Relaxed surfaces of HfTi2Ge (Cmcm)

Miller indices refer to the conventional cell with roughly a = 3.8 Å, b = 19.2 Å, c = 3.8 Å. A slab's termination, or an adsorbate's site, needn't be the most stable one. Unless it was free, the lattice is the bulk crystal's, which may come from another functional.

A (131) slab (12 Ge, 12 Hf and 24 Ti atoms), relaxed in RPBE:
48
Lattice="5.4953 0 0 -2.7455 21.017 0 0 0 21.4303" pbc="T T F"
Ge 3.418 2.652 7.41
Ge 2.045 13.161 7.41
Ti 2.041 0.328 7.959
Ti 4.783 0.305 8.006
Hf 0.666 3.154 8.016
Ti 0.668 10.837 7.959
Ti 3.41 10.813 8.006
Hf -0.707 13.662 8.016
Ti -0.715 8.273 8.362
Ti -2.088 18.781 8.362
Ti 2.132 8.192 8.497
Ti 0.759 18.701 8.497
Hf 3.42 5.099 8.704
Ge 0.678 5.806 8.707
Hf 2.047 15.608 8.704
Ge -0.695 16.315 8.707
Ge 0.688 1.453 10.058
Ge -0.684 11.962 10.058
Hf 3.437 2.13 10.284
Hf 2.065 12.638 10.284
Ti 0.711 9.614 10.455
Ti -0.662 20.122 10.455
Ti 3.473 9.589 10.566
Ti 2.101 20.098 10.566
Ti -0.726 7.117 10.865
Ti -2.099 17.626 10.865
Ti 2.036 7.093 10.976
Ti 0.664 17.601 10.976
Hf 0.682 4.068 11.146
Hf -0.69 14.577 11.146
Ge 3.431 4.745 11.373
Ge 2.059 15.253 11.373
Ge 3.442 0.392 12.723
Hf 0.7 1.099 12.726
Ge 2.069 10.9 12.723
Hf -0.673 11.607 12.726
Ti 0.615 8.514 12.933
Ti -0.757 19.022 12.933
Ti 3.462 8.434 13.069
Ti 2.09 18.942 13.069
Hf 3.454 3.044 13.415
Ti -0.663 5.893 13.424
Hf 2.081 13.552 13.415
Ti -2.036 16.402 13.424
Ti 2.079 5.87 13.471
Ti 0.706 16.378 13.471
Ge 0.702 3.546 14.02
Ge -0.671 14.054 14.02

A (131) slab with H added as an adsorbate (12 Ge, 1 H, 12 Hf and 24 Ti atoms), relaxed in RPBE with the first 24 atoms held:
49
Lattice="5.4953 0 0 -2.7455 21.017 0 0 0 21.4303" pbc="T T F"
Ge 3.418 2.652 6.16
Ge 2.045 13.161 6.16
Ti 2.041 0.328 6.709
Ti 0.668 10.837 6.709
Ti 4.783 0.305 6.756
Hf 0.666 3.154 6.766
Ti 3.41 10.813 6.756
Hf -0.707 13.662 6.766
Ti -0.715 8.273 7.112
Ti -2.088 18.781 7.112
Ti 2.132 8.192 7.247
Ti 0.759 18.701 7.247
Hf 3.42 5.099 7.454
Ge 0.678 5.806 7.457
Hf 2.047 15.608 7.454
Ge -0.695 16.315 7.457
Ge 0.688 1.453 8.808
Ge -0.684 11.962 8.808
Hf 3.437 2.13 9.034
Hf 2.065 12.638 9.034
Ti 0.711 9.614 9.205
Ti -0.662 20.122 9.205
Ti 3.473 9.589 9.316
Ti 2.101 20.098 9.316
Ti -0.711 7.111 9.607
Ti -2.1 17.626 9.614
Ti 2.04 7.105 9.743
Ti 0.662 17.603 9.726
Hf 0.705 4.067 9.895
Hf -0.692 14.577 9.897
Ge 3.463 4.743 10.119
Ge 2.056 15.254 10.123
Ge 3.434 0.39 11.471
Hf 0.689 1.097 11.478
Ge 2.062 10.887 11.478
Hf -0.679 11.608 11.478
Ti 0.587 8.533 11.73
Ti -0.76 19.022 11.689
Ti 3.467 8.469 11.806
Ti 2.087 18.946 11.819
Hf 3.424 3.039 12.167
Ti 2.057 5.792 12.164
Ti -0.675 5.967 12.218
Hf 2.078 13.55 12.163
Ti -2.038 16.403 12.176
Ti 0.7 16.378 12.224
Ge 0.67 3.55 12.776
Ge -0.674 14.055 12.77
H -0.653 7.749 13.034

A (131) slab with H added as an adsorbate (12 Ge, 1 H, 12 Hf and 24 Ti atoms), relaxed in RPBE with the first 24 atoms held:
49
Lattice="5.4953 0 0 -2.7455 21.017 0 0 0 21.4303" pbc="T T F"
Ge 3.418 2.652 6.16
Ge 2.045 13.161 6.16
Ti 2.041 0.328 6.709
Ti 0.668 10.837 6.709
Ti 4.783 0.305 6.756
Hf 0.666 3.154 6.766
Ti 3.41 10.813 6.756
Hf -0.707 13.662 6.766
Ti -0.715 8.273 7.112
Ti -2.088 18.781 7.112
Ti 2.132 8.192 7.247
Ti 0.759 18.701 7.247
Hf 3.42 5.099 7.454
Ge 0.678 5.806 7.457
Hf 2.047 15.608 7.454
Ge -0.695 16.315 7.457
Ge 0.688 1.453 8.808
Ge -0.684 11.962 8.808
Hf 3.437 2.13 9.034
Hf 2.065 12.638 9.034
Ti 0.711 9.614 9.205
Ti -0.662 20.122 9.205
Ti 3.473 9.589 9.316
Ti 2.101 20.098 9.316
Ti -0.726 7.118 9.616
Ti -2.116 17.627 9.618
Ti 2.037 7.092 9.727
Ti 0.651 17.601 9.748
Hf 0.685 4.068 9.897
Hf -0.694 14.578 9.889
Ge 3.434 4.744 10.122
Ge 2.056 15.246 10.113
Ge 3.453 0.386 11.484
Hf 0.704 1.094 11.479
Ge 2.066 10.899 11.475
Hf -0.677 11.608 11.475
Ti -0.793 19.06 11.64
Ti 0.617 8.513 11.687
Ti 3.463 8.435 11.818
Ti 2.059 18.937 11.883
Hf 3.451 3.046 12.165
Ti -0.662 5.895 12.177
Ti 2.082 5.869 12.224
Hf 2.076 13.554 12.164
Ti 0.719 16.34 12.226
Ti -2.051 16.398 12.179
Ge 0.7 3.543 12.768
Ge -0.68 14.078 12.756
H 2.085 17.435 13.165

A (131) slab with H added as an adsorbate (12 Ge, 1 H, 12 Hf and 24 Ti atoms), relaxed in RPBE with the first 24 atoms held:
49
Lattice="5.4953 0 0 -2.7455 21.017 0 0 0 21.4303" pbc="T T F"
Ge 3.418 2.652 6.16
Ge 2.045 13.161 6.16
Ti 2.041 0.328 6.709
Ti 0.668 10.837 6.709
Ti 4.783 0.305 6.756
Hf 0.666 3.154 6.766
Ti 3.41 10.813 6.756
Hf -0.707 13.662 6.766
Ti -0.715 8.273 7.112
Ti -2.088 18.781 7.112
Ti 2.132 8.192 7.247
Ti 0.759 18.701 7.247
Hf 3.42 5.099 7.454
Ge 0.678 5.806 7.457
Hf 2.047 15.608 7.454
Ge -0.695 16.315 7.457
Ge 0.688 1.453 8.808
Ge -0.684 11.962 8.808
Hf 3.437 2.13 9.034
Hf 2.065 12.638 9.034
Ti 0.711 9.614 9.205
Ti -0.662 20.122 9.205
Ti 3.473 9.589 9.316
Ti 2.101 20.098 9.316
Ti -0.709 7.113 9.619
Ti -2.098 17.626 9.617
Ti 2.051 7.098 9.72
Ti 0.662 17.601 9.732
Hf 0.685 4.071 9.898
Hf -0.69 14.593 9.882
Ge 3.435 4.749 10.123
Ge 2.058 15.253 10.123
Ge 2.072 10.9 11.428
Ge 3.441 0.391 11.477
Hf 0.698 1.105 11.477
Hf -0.672 11.537 11.505
Ti 0.639 8.537 11.713
Ti -0.758 19.021 11.69
Ti 3.477 8.465 11.811
Ti 2.09 18.942 11.818
Hf 3.453 3.047 12.162
Ti -0.665 5.912 12.172
Ti 2.077 5.891 12.222
Hf 2.082 13.543 12.154
Ti -2.037 16.392 12.176
Ti 0.711 16.364 12.228
H -0.675 9.731 12.622
Ge -0.671 14.025 12.742
Ge 0.701 3.552 12.769
